Relaxed structures: R-3m CaGa2As2(10-14) on Fd-3m C(100)

2 cells of CaGa2As2(10-14) on 12 of C(100), with [1-210] along [01-2]; the film is strained by +4.7% and −3.7% in the plane and +0.0% along its normal. The learned potential PET-MAD placed the film on the substrate, for up to three pairs of terminations. DFT then relaxed up to 6 Å on each side of the interface, with the rest of the substrate held and the rest of the film rigid, and the same atoms of each slab alone.

The interface (32 As, 192 C, 16 Ca, 32 Ga and 24 H atoms), relaxed in r2SCAN+rVV10:
296
Lattice="2.5165 7.5494 0 -10.0658 0 0 0 0 51.2" pbc="T T F"
H -7.795 1.26 6.687
H -5.279 1.26 6.687
H -2.762 1.26 6.687
H -0.246 1.26 6.687
H -7.795 3.776 6.687
H -5.279 3.776 6.687
H -2.762 3.776 6.687
H -0.246 3.776 6.687
H -7.795 6.293 6.687
H -5.279 6.293 6.687
H -2.762 6.293 6.687
H -0.246 6.293 6.687
H -8.911 1.255 7.452
H -6.395 1.255 7.452
H -3.878 1.255 7.452
H -1.362 1.255 7.452
H -6.395 3.772 7.452
H -3.878 3.772 7.452
H -1.362 3.772 7.452
H 1.155 3.772 7.452
H -6.395 6.288 7.452
H -3.878 6.288 7.452
H -1.362 6.288 7.452
H 1.155 6.288 7.452
C -7.401 1.259 7.704
C -4.884 1.259 7.704
C -2.368 1.259 7.704
C 0.149 1.259 7.704
C -7.401 3.775 7.704
C -4.884 3.775 7.704
C -2.368 3.775 7.704
C 0.148 3.775 7.704
C -7.401 6.292 7.704
C -4.884 6.292 7.704
C -2.368 6.292 7.704
C 0.149 6.292 7.704
C -7.555 0.001 8.539
C -5.038 0.001 8.539
C -2.522 0.001 8.539
C -0.005 0.001 8.539
C -7.555 2.517 8.539
C -5.038 2.517 8.539
C -2.522 2.517 8.539
C -0.005 2.517 8.539
C -7.555 5.034 8.539
C -5.038 5.034 8.539
C -2.522 5.034 8.539
C -0.005 5.034 8.539
C -8.809 0 9.438
C -6.293 0 9.438
C -3.776 0 9.438
C -1.26 0 9.438
C -8.809 2.517 9.438
C -6.293 2.517 9.438
C -3.776 2.517 9.438
C -1.26 2.517 9.438
C -6.293 5.033 9.438
C -3.776 5.033 9.438
C -1.26 5.033 9.438
C 1.256 5.033 9.438
C -8.807 1.258 10.321
C -6.291 1.258 10.321
C -3.774 1.258 10.321
C -1.258 1.258 10.321
C -6.291 3.775 10.321
C -3.774 3.775 10.321
C -1.258 3.775 10.321
C 1.259 3.775 10.321
C -6.291 6.291 10.321
C -3.774 6.291 10.321
C -1.258 6.291 10.321
C 1.259 6.291 10.321
C -7.55 1.258 11.209
C -5.033 1.258 11.209
C -2.517 1.258 11.209
C 0 1.258 11.209
C -7.55 3.774 11.209
C -5.033 3.774 11.209
C -2.517 3.774 11.209
C 0 3.774 11.209
C -7.55 6.291 11.209
C -5.033 6.291 11.209
C -2.517 6.291 11.209
C 0 6.291 11.209
C -7.549 0 12.095
C -5.033 0 12.095
C -2.517 0 12.095
C 0 0 12.095
C -7.549 2.517 12.095
C -5.033 2.517 12.095
C -2.517 2.517 12.095
C 0 2.517 12.095
C -7.549 5.033 12.095
C -5.033 5.033 12.095
C -2.517 5.033 12.095
C 0 5.033 12.095
C -8.808 0 12.985
C -6.291 0 12.985
C -3.775 0 12.985
C -1.258 0 12.985
C -8.808 2.517 12.985
C -6.291 2.517 12.985
C -3.775 2.517 12.985
C -1.258 2.517 12.985
C -6.291 5.033 12.985
C -3.775 5.033 12.985
C -1.258 5.033 12.985
C 1.258 5.033 12.985
C -8.808 1.258 13.874
C -6.291 1.258 13.874
C -3.775 1.258 13.874
C -1.258 1.258 13.874
C -6.291 3.775 13.874
C -3.775 3.775 13.874
C -1.258 3.775 13.874
C 1.258 3.775 13.874
C -6.291 6.291 13.874
C -3.775 6.291 13.874
C -1.258 6.291 13.874
C 1.258 6.291 13.874
C -7.549 1.258 14.764
C -5.033 1.258 14.764
C -2.517 1.258 14.764
C 0 1.258 14.764
C -7.549 3.775 14.764
C -5.033 3.775 14.764
C -2.517 3.775 14.764
C 0 3.775 14.764
C -7.549 6.291 14.764
C -5.033 6.291 14.764
C -2.517 6.291 14.764
C 0 6.291 14.764
C -7.549 0 15.654
C -5.033 0 15.654
C -2.517 0 15.654
C 0 0 15.654
C -7.549 2.517 15.654
C -5.033 2.517 15.654
C -2.517 2.517 15.654
C 0 2.517 15.654
C -7.549 5.033 15.654
C -5.033 5.033 15.654
C -2.517 5.033 15.654
C 0 5.033 15.654
C -8.808 0 16.543
C -6.291 0 16.543
C -3.775 0 16.543
C -1.258 0 16.543
C -8.808 2.517 16.543
C -6.291 2.517 16.543
C -3.775 2.517 16.543
C -1.258 2.517 16.543
C -6.291 5.033 16.543
C -3.775 5.033 16.543
C -1.258 5.033 16.543
C 1.258 5.033 16.543
C -8.804 1.259 17.427
C -6.292 1.264 17.436
C -3.776 1.266 17.433
C -1.257 1.26 17.428
C -8.792 3.774 17.425
C -6.296 3.772 17.443
C -3.765 3.772 17.448
C -1.268 3.77 17.431
C -6.29 6.284 17.433
C -3.773 6.288 17.433
C -1.265 6.295 17.429
C 1.26 6.292 17.428
C -5.029 1.242 18.32
C 0.001 1.22 18.297
C -7.551 1.29 18.331
C -2.519 1.302 18.333
C -5.029 3.771 18.303
C 0.005 3.765 18.253
C -7.55 6.257 18.34
C -5.032 6.305 18.307
C -2.516 6.268 18.342
C -0.004 6.329 18.291
C -7.547 3.777 18.381
C -2.516 3.767 18.397
C 0.005 2.489 19.104
C 0.002 5.04 19.071
C -7.557 0.065 19.183
C -2.519 0.117 19.208
C -5.035 2.503 19.181
C -5.031 5.037 19.156
C -7.551 7.461 19.218
C -2.526 7.487 19.214
C -7.55 2.538 19.297
C -2.514 2.508 19.339
C -7.54 5.023 19.319
C -2.513 5.028 19.302
C -6.314 0.003 20.08
C -3.802 0.019 20.148
C -1.246 0.031 20.142
C -8.894 2.499 20.108
C -6.219 2.527 20.144
C -1.155 2.483 20.131
C -3.843 5.041 20.127
C -1.168 5.032 20.101
C 1.166 5.032 20.108
C -6.29 7.547 20.097
C -3.864 2.501 20.217
C -6.193 5.035 20.168
C -0.71 3.769 20.791
C 0.702 3.768 20.817
C -0.705 6.31 20.776
C 0.705 6.312 20.774
C -9.186 1.235 20.913
C -6.013 1.242 20.944
C -5.828 6.322 20.933
C -4.167 6.318 20.907
C -4.314 1.195 21.047
C -0.817 1.247 20.967
C -5.854 3.784 21.001
C -4.164 3.794 20.974
Ga -7.674 1.265 22.29
As -2.97 3.903 22.781
Ga -3.489 6.351 22.82
Ga -6.365 3.957 22.945
As -4.017 0.571 23.04
As -6.211 6.451 22.986
Ca -0.265 5.166 23.082
Ca -0.753 1.244 23.284
As -8.499 3.063 23.665
Ga -4.715 2.716 24.113
Ga -8.599 2.642 26.017
Ga -7.464 6.422 26.076
As -0.62 1.273 26.325
As 0.587 5.036 26.304
Ca -3.342 0.242 26.399
Ca -2.136 4.055 26.436
As -3.469 6.747 26.399
As -4.763 2.956 26.556
Ga -6.742 1.493 27.035
Ga -5.408 5.394 26.958
Ga -0.893 1.315 28.852
Ga 0.365 5.09 28.852
Ca -4.331 2.727 29.427
As -1.622 3.716 29.358
Ca -3.073 6.501 29.427
As -0.364 7.49 29.358
As -7.038 1.732 29.496
As -5.78 5.507 29.496
Ga -9.026 0.361 30.001
Ga -7.768 4.136 30.001
Ga -3.071 0.091 31.865
Ga -1.813 3.866 31.865
Ca -6.509 1.503 32.44
As -3.8 2.492 32.371
Ca -5.25 5.277 32.44
As -2.542 6.267 32.371
As -9.216 0.508 32.509
As -7.958 4.283 32.509
Ga 0.121 2.912 33.014
Ga 1.379 6.687 33.014
Ga -3.99 2.643 34.878
Ga -2.732 6.417 34.878
As -5.978 1.268 35.383
As -4.719 5.043 35.383
Ca -8.686 0.279 35.453
As -0.07 3.059 35.522
Ca -7.428 4.054 35.453
As 1.188 6.834 35.522
Ga -2.057 1.689 36.026
Ga -0.799 5.463 36.026
Ga -6.168 1.419 37.891
Ga -4.91 5.194 37.891
As -8.155 0.045 38.396
As -6.897 3.819 38.396
As -2.248 1.836 38.535
Ca 0.46 2.83 38.466
As -0.989 5.611 38.535
Ca 1.718 6.605 38.466
Ga -4.235 0.465 39.039
Ga -2.977 4.24 39.039
Ga -8.392 0.122 40.889
Ga -7.134 3.896 40.889
As -9.116 2.51 41.395
As -7.858 6.285 41.395
As -4.478 0.54 41.533
Ca -1.749 1.499 41.5
As -3.219 4.315 41.533
Ca -0.491 5.274 41.5
Ga -5.206 2.939 42.036
Ga -3.948 6.714 42.036
Ga 0.514 2.691 43.926
Ga 1.772 6.466 43.926
Ca -3.974 0.181 44.435
Ca -2.715 3.956 44.435
As -1.368 1.26 44.491
As -0.109 5.034 44.491
Ga -7.441 1.607 44.566
As -5.44 3.007 44.609
Ga -6.183 5.382 44.566
As -4.182 6.782 44.609

The strained slab of R-3m CaGa2As2(10-14) alone (32 As, 16 Ca and 32 Ga atoms), relaxed in r2SCAN+rVV10:
80
Lattice="2.5165 7.5494 0 -10.0658 0 0 0 0 34.56" pbc="T T F"
As -8.533 2.602 6.632
As -7.275 6.377 6.632
Ga -7.79 0.227 6.702
As -3.812 0.575 6.719
Ga -6.532 4.002 6.701
As -2.554 4.35 6.719
Ca -1.204 1.656 6.797
Ca 0.054 5.431 6.797
Ga -4.433 2.912 7.29
Ga -3.174 6.687 7.29
Ga -8.792 2.713 9.2
Ga -7.533 6.487 9.2
Ca -3.457 0.361 9.71
As -0.718 1.323 9.686
Ca -2.198 4.135 9.71
As 0.54 5.098 9.686
As -4.902 3.122 9.814
As -3.644 6.897 9.814
Ga -6.879 1.729 10.338
Ga -5.62 5.504 10.338
Ga -0.946 1.387 12.188
Ga 0.312 5.162 12.188
As -2.933 0.013 12.693
As -1.675 3.788 12.693
As -7.091 1.804 12.832
Ca -4.384 2.799 12.763
As -5.833 5.579 12.832
Ca -3.126 6.573 12.763
Ga -9.079 0.434 13.336
Ga -7.821 4.208 13.336
Ga -3.124 0.164 15.2
Ga -1.866 3.938 15.2
As -3.853 2.564 15.706
As -2.595 6.339 15.706
As -9.269 0.581 15.845
Ca -6.562 1.575 15.776
As -8.011 4.355 15.845
Ca -5.303 5.35 15.776
Ga 0.068 2.985 16.349
Ga 1.326 6.759 16.349
Ga -4.043 2.715 18.213
Ga -2.785 6.489 18.213
As -6.03 1.341 18.719
As -4.772 5.115 18.719
Ca -8.739 0.351 18.789
Ca -7.481 4.126 18.789
As -0.123 3.132 18.857
As 1.135 6.906 18.857
Ga -2.11 1.761 19.362
Ga -0.852 5.536 19.362
Ga -6.221 1.491 21.226
Ga -4.963 5.266 21.226
As -8.208 0.117 21.732
As -6.95 3.892 21.732
Ca 0.407 2.902 21.801
Ca 1.665 6.677 21.801
As -2.301 1.908 21.87
As -1.042 5.683 21.87
Ga -4.288 0.537 22.375
Ga -3.03 4.312 22.375
Ga -8.445 0.194 24.224
Ga -7.186 3.969 24.224
As -9.169 2.583 24.73
As -7.911 6.357 24.73
Ca -1.802 1.571 24.836
Ca -0.544 5.346 24.836
As -4.531 0.613 24.869
As -3.272 4.387 24.869
Ga -5.259 3.011 25.371
Ga -4.001 6.786 25.371
Ga 0.461 2.764 27.261
Ga 1.719 6.538 27.261
Ca -4.027 0.253 27.771
As -1.421 1.332 27.827
Ca -2.768 4.028 27.771
As -0.162 5.107 27.827
Ga -7.494 1.679 27.902
As -5.493 3.079 27.945
Ga -6.236 5.454 27.902
As -4.235 6.854 27.945
